Relaxed structures: Cs2SeS2

A uniaxial stress strained Cs2SeS2 along [001]. Positive strain is tensile. Indices refer to the conventional cell of the ordered crystal (Cmc21). The atoms and the rest of the lattice relaxed, so that the only stress is the imposed one.

Cs2SeS2 (Cmc21), relaxed in PBEsol (VASP):
{"group": "Cmc2_1", "cell": {"a": 7.593, "b": 11.064, "c": 7.939}, "sites": [["Cs", "4a", 0, 0.0726, 0.9978], ["Cs", "4a", 0, 0.4011, 0.786], ["S", "8b", 0.232, 0.3329, 0.1607], ["Se", "4a", 0, 0.2863, 0.322]]}

Cs2SeS2 (Cmc21), relaxed in SOGGA11 (VASP) (doubtful: it relaxed to a cell whose proportions differ from the given one's by over 8%):
{"group": "Cmc2_1", "cell": {"a": 8.871, "b": 11.827, "c": 9.999}, "sites": [["Cs", "4a", 0, 0.0689, 0.9992], ["Cs", "4a", 0, 0.4071, 0.7737], ["S", "8b", 0.2056, 0.3492, 0.1792], ["Se", "4a", 0, 0.3014, 0.296]]}

Cs2SeS2 (Cmc21), -1% uniaxial strain along [001], relaxed in HSE06 (VASP):
{"group": "Cmc2_1", "cell": {"a": 7.899, "b": 11.188, "c": 8.25}, "sites": [["Cs", "4a", 0, 0.0729, 0.9996], ["Cs", "4a", 0, 0.3956, 0.7824], ["S", "8b", 0.2221, 0.3375, 0.1647], ["Se", "4a", 0, 0.2913, 0.3159]]}

Cs2SeS2 (Cmc21), -1% uniaxial strain along [001], relaxed in PBEsol (VASP):
{"group": "Cmc2_1", "cell": {"a": 7.603, "b": 11.09, "c": 7.86}, "sites": [["Cs", "4a", 0, 0.0727, 0.9982], ["Cs", "4a", 0, 0.4015, 0.7849], ["S", "8b", 0.2318, 0.3326, 0.1604], ["Se", "4a", 0, 0.2864, 0.3235]]}

Cs2SeS2 (Cmc21), -1% uniaxial strain along [001], relaxed in r2SCAN (VASP):
{"group": "Cmc2_1", "cell": {"a": 7.809, "b": 11.219, "c": 8.125}, "sites": [["Cs", "4a", 0, 0.071, 0.9987], ["Cs", "4a", 0, 0.3972, 0.7834], ["S", "8b", 0.2258, 0.3358, 0.1633], ["Se", "4a", 0, 0.2895, 0.3186]]}

Cs2SeS2 (Cmc21), -1% uniaxial strain along [001], relaxed in SOGGA11 (VASP) (doubtful: it relaxed to a cell whose proportions differ from the given one's by over 8%):
{"group": "Cmc2_1", "cell": {"a": 8.877, "b": 11.905, "c": 9.882}, "sites": [["Cs", "4a", 0, 0.0708, 0.9986], ["Cs", "4a", 0, 0.4062, 0.7728], ["S", "8b", 0.2055, 0.3511, 0.1793], ["Se", "4a", 0, 0.3036, 0.2973]]}

Cs2SeS2 (Cmc21), -2% uniaxial strain along [001], relaxed in HSE06 (VASP):
{"group": "Cmc2_1", "cell": {"a": 7.91, "b": 11.226, "c": 8.167}, "sites": [["Cs", "4a", 0, 0.074, 0], ["Cs", "4a", 0, 0.3958, 0.781], ["S", "8b", 0.2218, 0.3376, 0.1645], ["Se", "4a", 0, 0.2918, 0.3173]]}

Cs2SeS2 (Cmc21), -2% uniaxial strain along [001], relaxed in PBEsol (VASP):
{"group": "Cmc2_1", "cell": {"a": 7.614, "b": 11.117, "c": 7.781}, "sites": [["Cs", "4a", 0, 0.0727, 0.9986], ["Cs", "4a", 0, 0.4018, 0.7839], ["S", "8b", 0.2316, 0.3321, 0.16], ["Se", "4a", 0, 0.2863, 0.3249]]}

Cs2SeS2 (Cmc21), -2% uniaxial strain along [001], relaxed in r2SCAN (VASP):
{"group": "Cmc2_1", "cell": {"a": 7.823, "b": 11.247, "c": 8.043}, "sites": [["Cs", "4a", 0, 0.0713, 0.9993], ["Cs", "4a", 0, 0.3974, 0.7821], ["S", "8b", 0.2256, 0.3356, 0.163], ["Se", "4a", 0, 0.2898, 0.32]]}

Cs2SeS2 (Cmc21), -2% uniaxial strain along [001], relaxed in SOGGA11 (VASP) (doubtful: it relaxed to a cell whose proportions differ from the given one's by over 8%):
{"group": "Cmc2_1", "cell": {"a": 8.895, "b": 11.948, "c": 9.783}, "sites": [["Cs", "4a", 0, 0.0718, 0.9996], ["Cs", "4a", 0, 0.4058, 0.771], ["S", "8b", 0.2051, 0.3517, 0.1791], ["Se", "4a", 0, 0.3046, 0.2984]]}

Cs2SeS2 (Cmc21), -3% uniaxial strain along [001], relaxed in HSE06 (VASP):
{"group": "Cmc2_1", "cell": {"a": 7.922, "b": 11.257, "c": 8.084}, "sites": [["Cs", "4a", 0, 0.0744, 0.0004], ["Cs", "4a", 0, 0.396, 0.7798], ["S", "8b", 0.2216, 0.3375, 0.1642], ["Se", "4a", 0, 0.292, 0.3186]]}

Cs2SeS2 (Cmc21), -3% uniaxial strain along [001], relaxed in PBEsol (VASP):
{"group": "Cmc2_1", "cell": {"a": 7.623, "b": 11.146, "c": 7.701}, "sites": [["Cs", "4a", 0, 0.0727, 0.9989], ["Cs", "4a", 0, 0.4024, 0.783], ["S", "8b", 0.2316, 0.3316, 0.1596], ["Se", "4a", 0, 0.2862, 0.3263]]}

Cs2SeS2 (Cmc21), -3% uniaxial strain along [001], relaxed in r2SCAN (VASP):
{"group": "Cmc2_1", "cell": {"a": 7.837, "b": 11.275, "c": 7.961}, "sites": [["Cs", "4a", 0, 0.0714, 0.9997], ["Cs", "4a", 0, 0.3978, 0.7809], ["S", "8b", 0.2253, 0.3354, 0.1627], ["Se", "4a", 0, 0.2899, 0.3212]]}

Cs2SeS2 (Cmc21), -3% uniaxial strain along [001], relaxed in SOGGA11 (VASP) (doubtful: it relaxed to a cell whose proportions differ from the given one's by over 8%):
{"group": "Cmc2_1", "cell": {"a": 8.911, "b": 11.995, "c": 9.683}, "sites": [["Cs", "4a", 0, 0.0727, 0], ["Cs", "4a", 0, 0.4055, 0.7699], ["S", "8b", 0.2048, 0.3525, 0.179], ["Se", "4a", 0, 0.3055, 0.2994]]}

Cs2SeS2 (Cmc21), -3% uniaxial strain along [001], other dimensions held, relaxed in HSE06 (VASP):
{"group": "Cmc2_1", "cell": {"a": 7.883, "b": 11.166, "c": 8.084}, "sites": [["Cs", "4a", 0, 0.0721, 0.9994], ["Cs", "4a", 0, 0.3962, 0.781], ["S", "8b", 0.2223, 0.3366, 0.164], ["Se", "4a", 0, 0.2906, 0.3188]]}

Cs2SeS2 (Cmc21), -3% uniaxial strain along [001], other dimensions held, relaxed in PBEsol (VASP):
{"group": "Cmc2_1", "cell": {"a": 7.593, "b": 11.064, "c": 7.701}, "sites": [["Cs", "4a", 0, 0.0713, 0.9979], ["Cs", "4a", 0, 0.403, 0.7838], ["S", "8b", 0.2319, 0.3308, 0.1595], ["Se", "4a", 0, 0.2849, 0.3267]]}

Cs2SeS2 (Cmc21), -3% uniaxial strain along [001], other dimensions held, relaxed in r2SCAN (VASP):
{"group": "Cmc2_1", "cell": {"a": 7.793, "b": 11.193, "c": 7.961}, "sites": [["Cs", "4a", 0, 0.0698, 0.9984], ["Cs", "4a", 0, 0.3986, 0.7822], ["S", "8b", 0.226, 0.3342, 0.1626], ["Se", "4a", 0, 0.2882, 0.3216]]}

Cs2SeS2 (Cmc21), -3% uniaxial strain along [001], other dimensions held, relaxed in SOGGA11 (VASP) (doubtful: it relaxed to a cell whose proportions differ from the given one's by over 8%):
{"group": "Cmc2_1", "cell": {"a": 8.86, "b": 11.853, "c": 9.683}, "sites": [["Cs", "4a", 0, 0.0707, 0.9989], ["Cs", "4a", 0, 0.4063, 0.7706], ["S", "8b", 0.2055, 0.3502, 0.1789], ["Se", "4a", 0, 0.303, 0.3]]}
